Relaxed structures: I4/mmm NbGa3(001) on Fm-3m GeTe(100)

5 cells of NbGa3(001) on 4 of GeTe(100), with [2-10] along [011]; the film is strained by −0.5% and −0.5% in the plane and +0.3% along its normal. The learned potential PET-MAD placed the film on the substrate, for up to three pairs of terminations. DFT then relaxed up to 6 Å on each side of the interface, with the rest of the substrate held and the rest of the film rigid, and the same atoms of each slab alone.

The interface (45 Ga, 32 Ge, 15 Nb and 32 Te atoms), relaxed in r2SCAN+rVV10:
124
Lattice="8.4071 0 0 0 8.4071 0 0 0 48" pbc="T T F"
Te 0.001 4.084 6.552
Te 4.204 4.084 6.552
Te 0.001 8.287 6.552
Te 4.204 8.287 6.552
Ge 2.103 2.269 6.724
Ge 6.306 2.269 6.724
Ge 2.103 6.472 6.724
Ge 6.306 6.472 6.724
Ge 4.2 0.091 9.387
Ge 8.403 0.091 9.387
Ge 4.2 4.295 9.387
Ge 8.403 4.295 9.387
Te 2.103 2.001 9.506
Te 6.306 2.001 9.506
Te 2.103 6.205 9.506
Te 6.306 6.205 9.506
Te 0 0 12.529
Te 4.204 0 12.529
Ge 2.102 2.102 12.529
Ge 6.305 2.102 12.529
Te 0 4.204 12.529
Te 4.204 4.204 12.529
Ge 2.102 6.305 12.529
Ge 6.305 6.305 12.529
Ge 0 0 15.501
Ge 4.204 0 15.501
Te 2.102 2.102 15.501
Te 6.305 2.102 15.501
Ge 0 4.204 15.501
Ge 4.204 4.204 15.501
Te 2.102 6.305 15.501
Te 6.305 6.305 15.501
Te 0 0 18.474
Te 4.204 0 18.474
Ge 2.102 2.102 18.474
Ge 6.305 2.102 18.474
Te 0 4.204 18.474
Te 4.204 4.204 18.474
Ge 2.102 6.305 18.474
Ge 6.305 6.305 18.474
Ge 0 0 21.446
Ge 4.204 0 21.446
Te 2.102 2.102 21.446
Te 6.305 2.102 21.446
Ge 0 4.204 21.446
Ge 4.204 4.204 21.446
Te 2.102 6.305 21.446
Te 6.305 6.305 21.446
Ge 2.157 1.882 24.246
Ge 6.346 1.896 24.219
Ge 6.363 6.01 24.243
Ge 2.151 6.09 24.225
Te 0.007 8.381 24.315
Te 4.198 8.377 24.345
Te 0.015 4.159 24.375
Te 4.198 4.166 24.402
Te 6.415 6.778 26.96
Te 1.956 2.133 27.664
Ge 0.03 0.146 28.08
Te 1.956 6.301 28.131
Ge 3.816 0.298 28.186
Te 6.134 1.964 28.169
Ge 7.651 4.61 28.244
Ge 4.68 5.229 28.357
Ga 6.429 6.426 29.969
Ga 8.164 2.946 30.383
Nb 5.598 3.78 30.435
Ga 3.012 4.492 30.388
Ga 1.297 7.986 30.44
Ga 4.701 1.222 30.544
Nb 2.194 2.029 30.524
Nb 3.814 7.085 30.468
Nb 7.231 0.476 30.566
Nb 0.52 5.465 30.555
Ga 7.217 4.631 32.626
Ga 4.731 5.471 32.609
Ga 3.043 0.391 32.683
Ga 0.521 1.236 32.68
Ga 6.426 2.108 32.684
Ga 3.874 2.947 32.673
Ga 1.35 3.754 32.671
Ga 2.198 6.277 32.662
Ga 8.06 7.103 32.654
Ga 5.585 7.947 32.668
Nb 4.72 1.246 34.842
Nb 3.041 4.612 34.844
Ga 7.244 0.397 34.876
Ga 2.197 2.087 34.888
Nb 8.083 2.924 34.862
Ga 5.563 3.769 34.866
Ga 0.512 5.445 34.871
Nb 6.397 6.283 34.851
Ga 3.882 7.129 34.876
Nb 1.358 7.966 34.855
Ga 3.038 0.403 37.067
Ga 0.515 1.244 37.067
Ga 6.401 2.084 37.067
Ga 3.878 2.925 37.067
Ga 1.357 3.766 37.067
Ga 7.241 4.607 37.067
Ga 4.719 5.447 37.067
Ga 2.196 6.288 37.067
Ga 8.082 7.129 37.067
Ga 5.559 7.97 37.067
Nb 7.243 0.405 39.17
Nb 2.199 2.086 39.17
Nb 5.561 3.768 39.17
Nb 0.517 5.449 39.17
Nb 3.88 7.13 39.17
Ga 4.72 1.246 39.351
Ga 8.083 2.927 39.351
Ga 3.039 4.609 39.351
Ga 6.402 6.29 39.351
Ga 1.357 7.971 39.351
Ga 3.035 0.41 41.513
Ga 0.513 1.246 41.527
Ga 6.397 2.092 41.513
Ga 3.876 2.927 41.527
Ga 1.353 3.773 41.513
Ga 7.238 4.608 41.527
Ga 4.716 5.454 41.513
Ga 2.194 6.29 41.527
Ga 8.079 7.136 41.513
Ga 5.557 7.971 41.527

The strained slab of I4/mmm NbGa3(001) alone (45 Ga and 15 Nb atoms), relaxed in r2SCAN+rVV10:
60
Lattice="8.4071 0 0 0 8.4071 0 0 0 25.6" pbc="T T F"
Ga 4.725 1.224 7.102
Ga 8.089 2.911 7.102
Ga 3.048 4.589 7.102
Ga 6.407 6.271 7.106
Ga 1.36 7.952 7.102
Nb 7.247 0.388 7.593
Nb 2.203 2.068 7.593
Nb 5.567 3.748 7.592
Nb 0.523 5.431 7.592
Nb 3.883 7.112 7.592
Ga 3.045 0.387 9.646
Ga 0.522 1.227 9.645
Ga 6.408 2.068 9.646
Ga 3.885 2.909 9.645
Ga 1.363 3.749 9.646
Ga 7.247 4.59 9.646
Ga 4.726 5.431 9.646
Ga 2.203 6.271 9.646
Ga 8.089 7.112 9.646
Ga 5.566 7.953 9.646
Ga 7.247 0.386 11.823
Ga 2.203 2.068 11.822
Ga 5.566 3.749 11.822
Ga 0.522 5.431 11.823
Ga 3.885 7.112 11.822
Nb 4.725 1.227 11.898
Nb 8.088 2.909 11.898
Nb 3.044 4.59 11.897
Nb 6.407 6.271 11.897
Nb 1.362 7.953 11.898
Ga 3.043 0.386 14.084
Ga 0.52 1.227 14.084
Ga 6.406 2.067 14.084
Ga 3.883 2.908 14.084
Ga 1.362 3.748 14.084
Ga 7.246 4.59 14.084
Ga 4.724 5.43 14.084
Ga 2.202 6.271 14.084
Ga 8.087 7.111 14.084
Ga 5.565 7.952 14.084
Nb 7.248 0.387 16.187
Nb 2.204 2.069 16.187
Nb 5.567 3.75 16.187
Nb 0.522 5.432 16.187
Nb 3.885 7.113 16.187
Ga 4.726 1.228 16.367
Ga 8.088 2.91 16.367
Ga 3.044 4.591 16.367
Ga 6.407 6.272 16.367
Ga 1.363 7.954 16.367
Ga 3.04 0.393 18.529
Ga 0.518 1.228 18.544
Ga 6.403 2.074 18.529
Ga 3.881 2.91 18.544
Ga 1.358 3.756 18.529
Ga 7.244 4.591 18.544
Ga 4.721 5.437 18.529
Ga 2.199 6.272 18.544
Ga 8.084 7.118 18.529
Ga 5.562 7.954 18.544

The interface (45 Ga, 32 Ge, 15 Nb and 32 Te atoms), relaxed in r2SCAN+rVV10:
124
Lattice="8.4071 0 0 0 8.4071 0 0 0 48" pbc="T T F"
Te 0.001 4.084 6.559
Te 4.204 4.084 6.559
Te 0.001 8.287 6.559
Te 4.204 8.287 6.559
Ge 2.103 2.269 6.731
Ge 6.306 2.269 6.731
Ge 2.103 6.472 6.731
Ge 6.306 6.472 6.731
Ge 4.2 0.091 9.394
Ge 8.403 0.091 9.394
Ge 4.2 4.295 9.394
Ge 8.403 4.295 9.394
Te 2.103 2.001 9.513
Te 6.306 2.001 9.513
Te 2.103 6.205 9.513
Te 6.306 6.205 9.513
Te 0 0 12.536
Te 4.204 0 12.536
Ge 2.102 2.102 12.536
Ge 6.305 2.102 12.536
Te 0 4.204 12.536
Te 4.204 4.204 12.536
Ge 2.102 6.305 12.536
Ge 6.305 6.305 12.536
Ge 0 0 15.508
Ge 4.204 0 15.508
Te 2.102 2.102 15.508
Te 6.305 2.102 15.508
Ge 0 4.204 15.508
Ge 4.204 4.204 15.508
Te 2.102 6.305 15.508
Te 6.305 6.305 15.508
Te 0 0 18.481
Te 4.204 0 18.481
Ge 2.102 2.102 18.481
Ge 6.305 2.102 18.481
Te 0 4.204 18.481
Te 4.204 4.204 18.481
Ge 2.102 6.305 18.481
Ge 6.305 6.305 18.481
Ge 0 0 21.453
Ge 4.204 0 21.453
Te 2.102 2.102 21.453
Te 6.305 2.102 21.453
Ge 0 4.204 21.453
Ge 4.204 4.204 21.453
Te 2.102 6.305 21.453
Te 6.305 6.305 21.453
Ge 6.041 2.124 24.3
Ge 1.835 6.324 24.322
Te 4.198 0.036 24.386
Te 8.392 0.012 24.389
Ge 2.096 2.355 24.378
Te 0.001 4.224 24.377
Te 4.181 4.22 24.366
Ge 6.286 6.57 24.398
Te 6.285 6.477 27.211
Te 2.116 2.237 27.342
Te 6.138 2.148 27.428
Te 1.973 6.403 27.413
Ge 0.027 0.495 27.612
Ge 4.189 4.731 27.619
Ge 3.802 8.389 27.756
Ge 7.818 4.227 27.89
Ga 8.337 0.897 30.204
Ga 5.748 1.756 30.201
Ga 3.19 2.596 30.248
Ga 4.115 5.095 30.201
Ga 1.543 5.921 30.238
Ga 4.897 7.583 30.236
Ga 2.409 0.038 30.311
Ga 0.732 3.435 30.279
Ga 6.646 4.333 30.28
Ga 7.446 6.801 30.298
Nb 6.592 0.083 32.385
Ga 4.078 0.881 32.429
Nb 1.581 1.741 32.437
Ga 7.476 2.602 32.36
Nb 4.949 3.409 32.377
Ga 2.419 4.249 32.442
Ga 5.776 5.947 32.408
Nb 3.229 6.762 32.413
Ga 0.708 7.639 32.42
Nb 8.313 5.121 32.499
Ga 2.407 0.064 34.634
Ga 8.295 0.907 34.628
Ga 5.779 1.744 34.617
Ga 3.253 2.58 34.637
Ga 0.725 3.429 34.635
Ga 6.613 4.265 34.627
Ga 4.094 5.107 34.631
Ga 1.572 5.949 34.644
Ga 7.449 6.786 34.634
Ga 4.928 7.629 34.633
Nb 4.091 0.903 36.782
Nb 7.454 2.584 36.782
Nb 2.41 4.266 36.782
Nb 5.773 5.947 36.782
Nb 0.729 7.629 36.782
Ga 6.614 0.062 36.918
Ga 1.57 1.743 36.918
Ga 4.933 3.425 36.918
Ga 8.295 5.106 36.918
Ga 3.251 6.787 36.918
Ga 2.411 0.064 39.051
Ga 8.296 0.903 39.051
Ga 5.774 1.745 39.051
Ga 3.252 2.585 39.051
Ga 0.73 3.426 39.051
Ga 6.615 4.266 39.051
Ga 4.093 5.108 39.051
Ga 1.571 5.948 39.051
Ga 7.456 6.789 39.051
Ga 4.933 7.629 39.051
Nb 6.616 0.064 41.084
Nb 1.572 1.746 41.084
Nb 4.934 3.427 41.084
Nb 8.297 5.108 41.084
Nb 3.253 6.79 41.084
Ga 4.096 0.9 41.517
Ga 7.459 2.581 41.517
Ga 2.415 4.262 41.517
Ga 5.778 5.944 41.517
Ga 0.733 7.625 41.517

The strained slab of I4/mmm NbGa3(001) alone (45 Ga and 15 Nb atoms), relaxed in r2SCAN+rVV10:
60
Lattice="8.4071 0 0 0 8.4071 0 0 0 25.6" pbc="T T F"
Ga 2.405 0.083 7.167
Ga 8.291 0.926 7.153
Ga 5.768 1.763 7.171
Ga 3.247 2.608 7.194
Ga 0.724 3.445 7.174
Ga 6.606 4.288 7.196
Ga 4.082 5.13 7.177
Ga 1.558 5.965 7.178
Ga 7.443 6.811 7.169
Ga 4.923 7.649 7.169
Ga 4.086 0.922 9.332
Ga 7.45 2.603 9.328
Ga 2.402 4.288 9.337
Ga 5.763 5.971 9.334
Ga 0.72 7.652 9.32
Nb 6.607 0.084 9.485
Nb 1.565 1.764 9.487
Nb 4.926 3.446 9.489
Nb 8.286 5.128 9.488
Nb 3.241 6.81 9.488
Ga 2.402 0.083 11.65
Ga 8.288 0.924 11.65
Ga 6.606 4.287 11.65
Ga 1.561 5.969 11.65
Ga 7.447 6.81 11.65
Ga 5.767 1.764 11.651
Ga 3.244 2.605 11.651
Ga 0.721 3.446 11.651
Ga 4.084 5.128 11.652
Ga 4.924 7.65 11.651
Nb 4.084 0.924 13.814
Nb 7.447 2.605 13.814
Nb 2.403 4.287 13.814
Nb 5.766 5.968 13.814
Nb 0.721 7.65 13.814
Ga 6.607 0.083 13.95
Ga 1.562 1.764 13.95
Ga 4.925 3.446 13.95
Ga 8.288 5.127 13.95
Ga 3.244 6.808 13.95
Ga 2.404 0.085 16.083
Ga 8.289 0.924 16.083
Ga 5.767 1.766 16.083
Ga 3.245 2.606 16.083
Ga 0.723 3.447 16.083
Ga 6.607 4.287 16.083
Ga 4.086 5.129 16.083
Ga 1.563 5.969 16.083
Ga 7.448 6.81 16.083
Ga 4.926 7.65 16.083
Nb 6.609 0.085 18.116
Nb 1.564 1.767 18.116
Nb 4.927 3.448 18.116
Nb 8.29 5.129 18.116
Nb 3.246 6.811 18.116
Ga 4.089 0.921 18.548
Ga 7.452 2.602 18.548
Ga 2.407 4.283 18.548
Ga 5.77 5.965 18.548
Ga 0.726 7.646 18.548
